Relaxed crystal structures

K3AgCl2 (P-3m1), relaxed in r2SCAN+rVV10:
{"group": "P-3m1", "cell": {"a": 4.458, "c": 11.479}, "sites": [["Ag", "1a", 0, 0, 0], ["K", "2d", "1/3", "2/3", 0.1891], ["Cl", "2d", "2/3", "1/3", 0.3448], ["K", "1b", 0, 0, 0.5]]}

KAg (Fm-3m), relaxed in r2SCAN+rVV10:
{"group": "Fm-3m", "cell": {"a": 6.805}, "sites": [["K", "4a", 0, 0, 0], ["Ag", "4b", 0.5, 0.5, 0.5]]}

AgCl (F-43m), relaxed in r2SCAN+rVV10:
{"group": "F-43m", "cell": {"a": 5.937}, "sites": [["Ag", "4a", 0, 0, 0], ["Cl", "4c", 0.25, 0.25, 0.25]]}

AgCl (Cmcm), relaxed in r2SCAN+rVV10:
{"group": "Cmcm", "cell": {"a": 3.689, "b": 10.861, "c": 3.956}, "sites": [["Ag", "4c", 0, 0.3977, 0.25], ["Cl", "4c", 0, 0.1347, 0.25]]}

AgCl (P63/mmc), relaxed in r2SCAN+rVV10:
{"group": "P6_3/mmc", "cell": {"a": 3.974, "c": 6.149}, "sites": [["Ag", "2a", 0, 0, 0], ["Cl", "2c", "1/3", "2/3", 0.25]]}

KAgCl2 (P4/mmm), relaxed in r2SCAN+rVV10:
{"group": "P4/mmm", "cell": {"a": 5.202, "c": 3.793}, "sites": [["Ag", "1a", 0, 0, 0], ["K", "1d", 0.5, 0.5, 0.5], ["Cl", "2f", 0, 0.5, 0]]}

AgCl (Pm-3m), relaxed in r2SCAN+rVV10:
{"group": "Pm-3m", "cell": {"a": 3.367}, "sites": [["Ag", "1a", 0, 0, 0], ["Cl", "1b", 0.5, 0.5, 0.5]]}

AgCl (Fm-3m), relaxed in PBE0:
{"group": "Fm-3m", "cell": {"a": 5.601}, "sites": [["Ag", "4a", 0, 0, 0], ["Cl", "4b", 0.5, 0.5, 0.5]]}
